Relaxed surfaces of CaMg2Zr3N6 (Fddd)

Miller indices refer to the conventional cell with roughly a = 6.4 Å, b = 19.2 Å, c = 9.4 Å. A slab's termination, or an adsorbate's site, needn't be the most stable one. Unless it was free, the lattice is the bulk crystal's, which may come from another functional.

A (130) slab (10 Ca, 20 Mg, 60 N and 30 Zr atoms), relaxed in r2SCAN:
120
Lattice="9.4104 0 0 0 13.5665 0 0 0 24.2116" pbc="T T F"
Ca 7.127 6.775 7.288
Ca 9.342 13.559 7.288
N 2.492 4.522 7.547
N 4.566 11.305 7.547
N 4.607 2.246 7.624
N 4.581 6.781 7.584
N 2.451 9.03 7.624
N 2.477 13.564 7.584
Zr 4.71 0.027 7.712
Zr 2.362 2.228 7.719
N 0.22 2.343 7.668
Mg 6.9 2.278 7.681
N 6.856 4.439 7.67
Mg 0.141 4.5 7.664
Zr 4.695 4.512 7.719
N 0.184 6.758 7.652
Zr 2.347 6.81 7.712
Zr 4.696 9.011 7.719
Mg 0.158 9.061 7.681
N 6.837 9.127 7.668
N 0.201 11.223 7.67
Zr 2.363 11.295 7.719
Mg 6.917 11.283 7.664
N 6.873 13.541 7.652
N 4.808 0.077 9.815
N 2.277 2.181 9.819
N 7.202 2.242 9.79
Zr 9.372 2.232 9.779
N 4.797 4.507 9.829
Zr 7.095 4.542 9.785
Mg 4.76 6.782 9.849
Zr 9.369 6.777 9.81
N 2.25 6.86 9.815
N 4.781 8.964 9.819
Zr 7.096 9.015 9.779
N 9.266 9.025 9.79
N 2.261 11.291 9.829
Zr 9.373 11.325 9.785
Mg 2.298 13.565 9.849
Zr 7.099 13.56 9.81
Mg 4.699 2.244 9.871
Ca 2.323 4.523 9.889
N 9.266 4.522 9.877
N 7.185 6.778 9.852
Mg 2.359 9.027 9.871
Ca 4.735 11.306 9.889
N 7.202 11.305 9.877
N 9.283 13.561 9.852
N 4.584 6.782 12.011
N 2.473 13.565 12.011
Zr 4.728 0.004 12.116
N 0.177 2.256 12.106
Zr 2.322 2.256 12.106
N 4.59 2.256 12.106
Ca 7.084 2.256 12.106
Mg 0.011 4.525 12.119
Zr 4.728 4.509 12.096
N 6.882 4.599 12.11
N 0.176 6.697 12.101
Zr 2.33 6.787 12.116
Mg 7.047 6.771 12.093
N 2.468 9.04 12.106
Zr 4.736 9.04 12.106
N 6.881 9.04 12.106
Ca 9.385 9.04 12.106
Zr 2.33 11.292 12.096
Mg 7.047 11.308 12.119
N 0.176 11.382 12.11
N 6.882 13.48 12.101
Mg 0.011 13.555 12.093
N 2.473 4.514 12.2
N 4.584 11.298 12.2
Mg 4.699 2.269 14.341
Ca 4.735 6.773 14.322
N 7.202 6.774 14.335
Mg 2.359 9.052 14.341
Ca 2.323 13.556 14.322
N 9.266 13.558 14.335
N 4.797 0.006 14.383
N 2.277 2.332 14.393
N 7.202 2.271 14.421
Zr 9.372 2.281 14.432
N 4.808 4.436 14.397
Mg 2.298 4.514 14.363
Zr 7.099 4.519 14.402
N 9.283 4.519 14.36
N 2.261 6.789 14.383
Zr 9.373 6.754 14.426
N 4.781 9.115 14.393
Zr 7.096 9.064 14.432
N 9.266 9.054 14.421
N 2.25 11.22 14.397
Mg 4.76 11.298 14.363
N 7.185 11.302 14.36
Zr 9.369 11.302 14.402
Zr 7.095 13.538 14.426
Mg 0.141 0.013 16.547
Zr 4.695 0.001 16.492
N 6.856 0.074 16.541
N 0.22 2.17 16.543
Mg 6.9 2.235 16.53
Zr 2.362 2.285 16.493
Zr 4.71 4.486 16.5
Zr 2.363 6.784 16.492
Mg 6.917 6.796 16.547
N 0.201 6.857 16.541
Mg 0.158 9.018 16.53
N 6.837 8.953 16.543
Zr 4.696 9.068 16.493
Zr 2.347 11.269 16.5
N 4.607 2.266 16.588
N 2.477 4.515 16.628
N 6.873 4.539 16.56
N 2.451 9.05 16.588
N 0.184 11.322 16.56
N 4.581 11.298 16.628
N 4.566 6.774 16.665
N 2.492 13.558 16.665
Ca 9.342 4.521 16.924
Ca 7.127 11.304 16.924

A (001) slab (6 Ca, 12 Mg, 36 N and 18 Zr atoms), relaxed in r2SCAN:
72
Lattice="6.3961 0 0 -3.1981 9.5918 0 0 0 27.0594" pbc="T T F"
Ca -1.599 4.796 7.319
N 3.127 3.141 7.55
N 0.071 6.451 7.55
N 0 0 7.567
Mg 1.582 1.611 7.745
Zr 4.763 1.555 7.714
Zr 1.599 4.796 7.743
Zr -1.564 8.036 7.714
Mg 1.616 7.98 7.745
N 3.198 0 7.83
N 0.022 3.161 7.818
N 3.176 6.431 7.818
N 4.741 1.643 9.793
N 1.599 4.796 9.817
N -1.543 7.949 9.793
Mg 3.191 3.188 9.885
Mg 0.008 6.404 9.885
Ca 0 0 10.02
Zr 3.198 0 10.016
Zr -0.057 3.219 9.969
Zr 3.255 6.373 9.969
N 1.655 1.65 10.145
N -1.599 4.796 10.127
N 1.543 7.942 10.145
N 3.198 0 12.226
N -0.063 3.147 12.219
N 3.261 6.444 12.219
Zr 1.61 1.609 12.337
Ca 1.599 4.796 12.327
Zr 1.588 7.983 12.337
Mg 4.798 1.614 12.43
Zr -1.599 4.796 12.357
Mg -1.6 7.978 12.43
N 0 0 12.49
N 3.249 3.145 12.497
N -0.051 6.446 12.497
N 1.548 1.651 14.562
Mg -0.001 3.182 14.629
N -1.599 4.796 14.57
Mg 3.199 6.41 14.629
N 1.65 7.941 14.562
Zr 0 0 14.702
Ca 3.198 0 14.733
Zr 3.187 3.187 14.722
Zr 0.011 6.405 14.722
N 4.86 1.649 14.841
N 1.599 4.796 14.833
N -1.662 7.943 14.841
N 0 0 16.933
N 3.142 3.146 16.915
N 0.056 6.445 16.915
Ca -1.599 4.796 17.039
Zr 1.599 4.796 17.043
Zr 4.854 1.577 17.09
Zr -1.656 8.015 17.09
N 3.198 0 17.243
Mg 1.607 1.608 17.175
Mg 1.592 7.983 17.175
N 0.056 3.153 17.266
N 3.142 6.439 17.266
N 4.775 1.635 19.241
N 1.599 4.796 19.23
N -1.577 7.957 19.241
Zr 3.198 0 19.317
Zr 0.035 3.241 19.345
Mg 3.215 3.184 19.314
Mg -0.017 6.407 19.314
Zr 3.163 6.351 19.345
N 1.67 1.655 19.51
N -1.599 4.796 19.493
N 1.528 7.937 19.51
Ca 0 0 19.74

A (120) slab (8 Ca, 16 Mg, 48 N and 24 Zr atoms), relaxed in r2SCAN:
96
Lattice="9.4104 0 0 4.7052 11.5288 0 0 0 25.2521" pbc="T T F"
N 2.468 1.456 7.505
N 6.687 1.705 7.488
Mg 9.756 1.466 7.612
Zr 4.607 1.406 7.666
Ca 11.848 10.935 7.708
N 4.856 10.935 8.063
Zr 6.994 10.936 8.141
N 9.325 10.96 8.053
N 7.28 8.793 8.423
Mg 4.601 8.812 8.559
Zr 9.458 8.798 8.619
N 11.643 8.755 8.568
N 9.335 6.656 8.927
Ca 4.607 4.51 8.986
Zr 7.033 6.686 9.03
Mg 11.7 6.698 9.017
N 4.893 6.78 8.969
N 7.204 4.498 9.284
Zr 7.115 2.329 9.376
N 2.197 4.532 9.387
Zr 9.456 4.609 9.412
N 9.318 2.262 9.475
N 4.756 2.151 9.629
Mg 2.304 2.275 9.583
N 2.203 0.02 10.161
Mg 9.565 11.476 10.222
N 11.884 11.495 10.205
Zr 14.024 11.458 10.208
N 4.559 9.319 10.723
Ca 7.042 9.284 10.745
N 9.524 9.251 10.662
Zr 11.786 9.302 10.675
N 6.975 6.998 11.098
Zr 4.692 7.065 11.121
N 11.931 7.075 11.119
Mg 9.378 7.091 11.178
Zr 2.404 4.86 11.485
N 4.601 4.86 11.506
Mg 6.985 4.861 11.498
N 9.537 4.964 11.465
Zr 4.763 2.663 11.789
N 2.478 2.653 11.923
N 6.883 2.685 11.92
Ca 9.358 2.651 11.861
N 4.59 0.438 12.259
Zr 2.368 0.498 12.298
Mg 7.002 0.455 12.337
N 0.173 0.376 12.373
Mg 4.761 9.737 12.915
N 11.59 9.816 12.879
Zr 9.395 9.694 12.954
N 7.173 9.754 12.994
N 4.88 7.507 13.332
N 9.285 7.539 13.329
Ca 11.815 7.54 13.391
Zr 7 7.529 13.463
N 7.162 5.332 13.746
N 2.226 5.228 13.787
Mg 4.778 5.331 13.754
Zr 9.359 5.332 13.767
Mg 2.385 3.101 14.074
Zr 7.071 3.127 14.131
N 9.242 3.117 14.133
N 4.788 3.194 14.154
Ca 4.721 0.908 14.507
N 7.204 0.873 14.529
N 2.239 0.94 14.59
Zr 9.388 0.89 14.577
N 4.584 10.226 15.047
Mg 6.903 10.245 15.03
Zr 11.855 10.262 15.044
N 9.56 10.172 15.091
N 7.007 8.041 15.623
Mg 9.459 7.917 15.669
Zr 2.307 5.583 15.84
N 11.856 7.93 15.777
N 9.566 5.66 15.865
Zr 4.648 7.863 15.876
N 4.559 5.694 15.968
Zr 4.73 3.506 16.222
Mg 9.473 3.494 16.235
N 6.87 3.412 16.283
N 2.428 3.536 16.325
Ca 7.156 5.682 16.266
Zr 2.305 1.394 16.633
Mg 7.162 1.38 16.693
N 9.53 1.437 16.684
N 4.483 1.399 16.829
Zr 9.474 10.785 17.111
N 7.143 10.76 17.199
N 11.613 10.786 17.189
Ca 4.62 10.786 17.544
Mg 11.417 8.726 17.64
Zr 7.156 8.786 17.586
N 9.295 8.736 17.747
N 5.076 8.487 17.764

A (131) slab (6 Ca, 12 Mg, 36 N and 18 Zr atoms), relaxed in r2SCAN:
72
Lattice="5.6892 0 0 0.2959 12.4485 0 0 0 26.2487" pbc="T T F"
Ca 0.571 7.638 7.307
N 3.23 1.383 7.698
N 1.483 5.452 7.672
N 5.262 9.79 7.687
Mg 4.349 11.756 7.739
Mg 2.301 3.436 7.76
N 4.439 6.84 8.619
N 2.568 10.987 8.585
Zr 1.543 0.712 8.712
N 0.541 2.686 8.679
Zr 5.488 4.819 8.696
Zr 3.685 8.938 8.73
Zr 4.362 1.892 9.393
N 3.554 3.989 9.365
Zr 2.576 6.035 9.389
N 1.733 8.126 9.41
Zr 0.789 10.193 9.382
N 5.617 12.301 9.457
N 2.429 1.142 10.532
N 0.69 5.21 10.518
N 4.578 9.281 10.541
Mg 5.437 7.273 10.58
Ca 3.602 11.415 10.64
Mg 1.42 3.063 10.676
Mg 0.415 0.184 11.627
Ca 4.3 4.335 11.581
Mg 2.515 8.461 11.594
N 5.164 2.162 11.678
N 3.292 6.44 11.673
N 1.542 10.496 11.665
Zr 3.32 1.441 12.626
Zr 1.524 5.584 12.627
N 0.483 7.592 12.588
Zr 5.427 9.72 12.613
N 2.278 3.45 12.65
N 4.426 11.775 12.736
N 1.422 0.604 13.512
Zr 0.421 2.659 13.635
Zr 4.325 6.796 13.622
N 3.57 8.929 13.599
Zr 2.529 10.939 13.623
N 5.365 4.788 13.661
N 4.306 1.883 14.584
N 2.556 5.939 14.576
N 0.685 10.218 14.571
Mg 5.433 12.195 14.622
Mg 3.333 3.919 14.655
Ca 1.549 8.045 14.667
Ca 2.246 0.965 15.609
Mg 4.428 9.316 15.573
N 1.27 3.098 15.708
Mg 0.411 5.107 15.668
N 5.158 7.17 15.731
N 3.419 11.238 15.716
N 0.231 0.079 16.791
N 4.115 4.253 16.838
Zr 5.059 2.186 16.867
Zr 3.272 6.345 16.86
N 2.294 8.39 16.884
Zr 1.486 10.487 16.856
Zr 2.163 3.441 17.518
Zr 4.305 11.668 17.537
N 1.409 5.539 17.63
Zr 0.36 7.561 17.553
N 5.308 9.693 17.57
N 3.28 1.393 17.663
Mg 1.499 0.624 18.51
Mg 3.547 8.944 18.489
N 0.586 2.59 18.562
N 4.365 6.927 18.576
N 2.619 10.996 18.551
Ca 5.277 4.742 18.942
